Relaxed structures: Cmc21 WP2(111) on Pm-3m AuZn(111)

2 cells of WP2(111) on 4 of AuZn(111), with [11-2] along [1-21]; the film is strained by +1.5% and −0.4% in the plane and −0.3% along its normal. The learned potential PET-MAD placed the film on the substrate, for up to three pairs of terminations. DFT then relaxed up to 6 Å on each side of the interface, with the rest of the substrate held and the rest of the film rigid, and the same atoms of each slab alone.

The interface (28 Au, 40 P, 20 W and 28 Zn atoms), relaxed in r2SCAN+rVV10:
116
Lattice="0 7.691 0 -8.8809 0 0 0 0 38.4" pbc="T T F"
Au -8.879 2.559 7.09
Au -4.438 2.559 7.09
Au -6.658 6.405 7.09
Au -2.218 6.405 7.09
Zn -6.659 1.279 7.496
Zn -2.218 1.279 7.496
Zn -8.879 5.125 7.496
Zn -4.439 5.125 7.496
Au -6.66 3.841 8.466
Au -2.22 3.841 8.466
Au -4.44 7.686 8.466
Au 0 7.686 8.466
Zn -4.446 2.561 9.641
Zn -0.006 2.561 9.641
Zn -6.666 6.406 9.641
Zn -2.226 6.406 9.641
Au -6.666 1.279 10.376
Au -2.225 1.279 10.376
Au -4.446 5.124 10.376
Au -0.005 5.124 10.376
Zn -4.444 0.001 11.277
Zn -0.003 0.001 11.277
Zn -6.664 3.846 11.277
Zn -2.223 3.846 11.277
Au -4.44 2.564 12.237
Au 0 2.564 12.237
Au -6.661 6.409 12.237
Au -2.22 6.409 12.237
Zn -6.661 1.282 13.144
Zn -2.22 1.282 13.144
Zn -4.44 5.127 13.144
Zn 0 5.127 13.144
Au -8.857 0.028 13.941
Au -4.484 0.066 13.987
Au -2.303 3.777 14.047
Au -6.65 3.848 14.113
Zn -2.166 6.345 14.823
Zn -0.06 2.545 14.985
Zn -6.703 6.437 15.022
Zn -4.47 2.638 15.339
Au -2.364 1.139 15.779
Au -6.644 1.337 15.814
Au -4.478 5.246 15.761
Au -8.797 5.041 15.873
Zn -0.035 0.04 16.547
Zn -2.087 3.789 16.748
Zn -4.645 0.043 17.001
Au -2.285 6.377 17.392
Au -8.71 2.663 17.631
Au -6.487 5.837 17.735
Zn -6.089 3.192 17.777
Au -3.627 2.342 18.148
Zn -7.163 0.575 18.358
Zn -4.149 4.915 18.425
Zn -0.035 6.054 18.5
Zn -1.494 0.898 18.697
P -4.293 0.249 19.582
P -8.83 4.032 19.735
W -7.178 2.454 20.224
W -2.677 6.302 20.216
P -6.223 0.204 20.7
P -4.83 3.007 20.663
P -1.873 4.039 20.753
P -0.347 6.869 20.767
W -2.806 1.677 20.95
W -7.207 5.524 20.89
P -4.719 5.156 21.026
P -0.3 1.323 21.097
P -7.196 3.498 22.354
P -2.779 7.324 22.36
W -5.473 1.73 22.684
W -1.024 5.566 22.69
P -3.133 2.401 23.243
P -7.549 6.234 23.216
W -1.065 1.04 23.497
P -0.149 3.393 23.483
W -5.497 4.889 23.499
P -4.604 7.241 23.485
P -7.498 0.654 23.709
P -3.062 4.509 23.716
P -5.498 2.834 24.906
P -1.053 6.681 24.911
W -3.772 1.093 25.274
W -8.213 4.938 25.274
P -1.425 1.758 25.847
P -5.865 5.603 25.847
W -8.229 0.414 26.087
P -7.317 2.76 26.069
W -3.789 4.259 26.087
P -2.877 6.606 26.069
P -5.789 0.014 26.319
P -1.349 3.859 26.319
P -3.814 2.205 27.499
P -8.255 6.051 27.499
W -2.084 0.47 27.856
W -6.525 4.316 27.856
P -8.633 1.147 28.421
P -4.193 4.992 28.421
P -5.644 2.131 28.657
W -2.146 3.625 28.675
P -1.203 5.977 28.657
W -6.587 7.471 28.675
P -8.562 3.271 28.843
P -4.122 7.117 28.843
P -2.122 1.541 30.231
P -6.563 5.387 30.231
W -4.88 3.627 30.382
W -0.439 7.473 30.382
W -0.384 3.062 31.024
W -4.824 6.907 31.024
P -6.997 0.443 31.109
P -2.556 4.288 31.109
P -4.074 1.454 31.2
P -8.514 5.299 31.2
P -6.896 2.621 31.387
P -2.456 6.467 31.387

The slab of Pm-3m AuZn(111) alone (28 Au and 28 Zn atoms), relaxed in r2SCAN+rVV10:
56
Lattice="0 7.691 0 -8.8809 0 0 0 0 25.6" pbc="T T F"
Au -8.879 2.559 7.131
Au -4.438 2.559 7.131
Au -6.658 6.405 7.131
Au -2.218 6.405 7.131
Zn -6.659 1.279 7.537
Zn -2.218 1.279 7.537
Zn -8.879 5.125 7.537
Zn -4.439 5.125 7.537
Au -6.66 3.841 8.506
Au -2.22 3.841 8.506
Au -4.44 7.686 8.506
Au 0 7.686 8.506
Zn -4.446 2.561 9.681
Zn -0.006 2.561 9.681
Zn -6.666 6.406 9.681
Zn -2.226 6.406 9.681
Au -6.666 1.279 10.416
Au -2.225 1.279 10.416
Au -4.446 5.124 10.416
Au -0.005 5.124 10.416
Zn -4.444 0.001 11.317
Zn -0.003 0.001 11.317
Zn -6.664 3.846 11.317
Zn -2.223 3.846 11.317
Au -4.44 2.564 12.278
Au 0 2.564 12.278
Au -6.661 6.409 12.278
Au -2.22 6.409 12.278
Zn -6.661 1.282 13.184
Zn -2.22 1.282 13.184
Zn -4.44 5.127 13.184
Zn 0 5.127 13.184
Au -6.7 3.821 14.166
Au -2.259 3.824 14.172
Au -4.48 7.668 14.17
Au -0.04 7.669 14.161
Zn -4.502 2.502 15.107
Zn -0.061 2.514 15.105
Zn -6.721 6.354 15.109
Zn -2.286 6.355 15.108
Au -6.732 1.2 15.722
Au -2.277 1.202 15.722
Au -4.506 5.039 15.719
Au -0.066 5.05 15.722
Au -5.65 2.945 17.826
Au -1.206 2.945 17.845
Au -7.867 6.792 17.809
Au -3.427 6.789 17.825
Zn -5.632 0.35 18.065
Zn -1.193 0.349 18.068
Zn -7.902 1.661 18.096
Zn -3.462 1.661 18.078
Zn -7.853 4.196 18.071
Zn -3.412 4.194 18.058
Zn -5.682 5.507 18.081
Zn -1.24 5.508 18.093

The strained slab of Cmc21 WP2(111) alone (40 P and 20 W atoms), relaxed in r2SCAN+rVV10:
60
Lattice="0 7.691 0 -8.8809 0 0 0 0 25.6" pbc="T T F"
P -4.325 0.308 6.936
P -8.765 4.153 6.936
W -7.253 2.526 7.586
W -2.813 6.371 7.586
P -6.369 0.256 7.848
P -1.929 4.102 7.848
P -4.883 3.012 7.857
P -0.442 6.857 7.857
W -2.866 1.703 8.222
W -7.306 5.548 8.222
P -0.371 1.313 8.311
P -4.811 5.159 8.311
P -7.282 3.489 9.656
P -2.842 7.335 9.656
W -5.508 1.763 9.95
W -1.068 5.608 9.95
P -3.187 2.433 10.501
P -7.628 6.278 10.501
W -1.12 1.061 10.772
P -0.239 3.434 10.763
W -5.561 4.907 10.772
P -4.68 7.28 10.763
P -7.552 0.698 10.982
P -3.112 4.544 10.982
P -5.552 2.867 12.175
P -1.112 6.713 12.175
W -3.831 1.127 12.543
W -8.271 4.972 12.543
P -1.483 1.791 13.115
P -5.924 5.637 13.115
P -7.376 2.794 13.337
P -2.936 6.64 13.337
W -8.288 0.447 13.356
W -3.848 4.293 13.356
P -5.848 0.047 13.588
P -1.407 3.893 13.588
P -3.873 2.239 14.767
P -8.313 6.085 14.767
W -2.143 0.504 15.124
W -6.583 4.349 15.124
P -8.692 1.181 15.69
P -4.252 5.026 15.69
P -5.702 2.165 15.926
W -2.205 3.659 15.943
P -1.262 6.011 15.926
W -6.645 7.504 15.943
P -8.621 3.305 16.111
P -4.18 7.15 16.111
P -2.181 1.575 17.5
P -6.621 5.42 17.5
W -4.938 3.661 17.651
W -0.498 7.507 17.651
W -0.442 3.095 18.293
W -4.883 6.941 18.293
P -7.055 0.476 18.378
P -2.615 4.322 18.378
P -4.132 1.488 18.469
P -8.573 5.333 18.469
P -6.955 2.655 18.655
P -2.514 6.5 18.655

The interface (28 Au, 40 P, 20 W and 28 Zn atoms), relaxed in r2SCAN+rVV10:
116
Lattice="0 7.691 0 -8.8809 0 0 0 0 38.4" pbc="T T F"
Zn -6.658 1.278 6.943
Zn -2.218 1.278 6.943
Zn -8.878 5.123 6.943
Zn -4.438 5.123 6.943
Au -6.658 3.841 7.527
Au -2.217 3.841 7.527
Au -8.878 7.686 7.527
Au -4.438 7.686 7.527
Zn -8.877 2.56 8.278
Zn -4.437 2.56 8.278
Zn -6.657 6.406 8.278
Zn -2.217 6.406 8.278
Au -6.662 1.274 9.588
Au -2.222 1.274 9.588
Au -4.442 5.119 9.588
Au -0.002 5.119 9.588
Zn -6.663 3.841 10.306
Zn -2.222 3.841 10.306
Zn -4.443 7.686 10.306
Zn -0.002 7.686 10.306
Au -4.444 2.559 11.2
Au -0.003 2.559 11.2
Au -6.664 6.404 11.2
Au -2.223 6.404 11.2
Zn -6.661 1.282 12.174
Zn -2.22 1.282 12.174
Zn -4.44 5.127 12.174
Zn 0 5.127 12.174
Au -4.44 0 13.081
Au 0 0 13.081
Au -6.661 3.845 13.081
Au -2.22 3.845 13.081
Zn -4.468 2.546 13.884
Zn -0.015 2.566 13.872
Zn -6.614 6.404 13.956
Zn -2.184 6.427 13.971
Au -8.825 5.142 14.821
Au -6.79 1.228 14.895
Au -2.214 1.281 14.902
Au -4.339 5.107 14.893
Zn -4.66 7.678 15.728
Zn -6.515 3.846 15.802
Zn -0.148 0.02 15.944
Zn -2.041 3.979 15.857
Au -8.782 2.64 16.513
Au -4.176 2.611 16.484
Au -6.944 6.34 16.653
Au -2.456 6.478 16.696
Zn -4.746 5.359 17.62
Zn -1.977 1.56 17.735
Au -6.386 2.546 18.095
Au -4.303 0.412 18.236
Zn -8.188 4.453 18.332
Au -0.385 6.729 18.449
Au -2.486 4.144 18.478
Zn -6.873 0.128 18.784
P -0.751 1.06 19.857
P -5.161 4.8 19.878
W -7.963 2.633 20.348
W -3.502 6.444 20.276
P -5.591 2.099 20.78
P -1.187 5.91 20.809
P -2.673 1.024 20.913
P -7.105 4.892 20.895
W -3.581 3.417 21.077
W -8.063 7.248 21.104
P -1.105 3.774 21.182
P -5.557 7.629 21.164
P -8.009 1.602 22.5
P -3.575 5.462 22.46
W -6.265 3.359 22.812
W -1.84 7.195 22.826
P -3.929 2.692 23.386
P -8.368 6.533 23.395
W -6.301 0.193 23.628
P -0.963 1.691 23.62
W -1.869 4.045 23.637
P -5.391 5.535 23.611
P -3.86 0.579 23.849
P -8.308 4.421 23.849
P -6.297 2.244 25.042
P -1.861 6.097 25.046
W -0.131 0.149 25.413
W -4.572 3.994 25.413
P -2.224 3.33 25.985
P -6.665 7.175 25.985
W -4.589 0.828 26.226
P -8.117 2.327 26.207
W -0.148 4.674 26.226
P -3.677 6.172 26.207
P -2.148 1.228 26.458
P -6.589 5.074 26.458
P -4.614 2.882 27.637
P -0.174 6.727 27.637
W -7.325 0.772 27.994
W -2.884 4.617 27.994
P -4.993 0.095 28.56
P -0.552 3.94 28.56
W -2.946 1.462 28.813
P -6.444 2.956 28.796
W -7.386 5.308 28.813
P -2.003 6.801 28.796
P -0.481 1.816 28.981
P -4.921 5.662 28.981
P -2.922 3.546 30.37
P -7.362 7.392 30.37
W -5.679 1.46 30.521
W -1.239 5.305 30.521
P -3.356 0.799 31.248
W -1.183 2.026 31.163
P -7.796 4.645 31.248
W -5.624 5.871 31.163
P -4.873 3.633 31.339
P -0.433 7.479 31.339
P -7.696 2.466 31.525
P -3.255 6.312 31.525
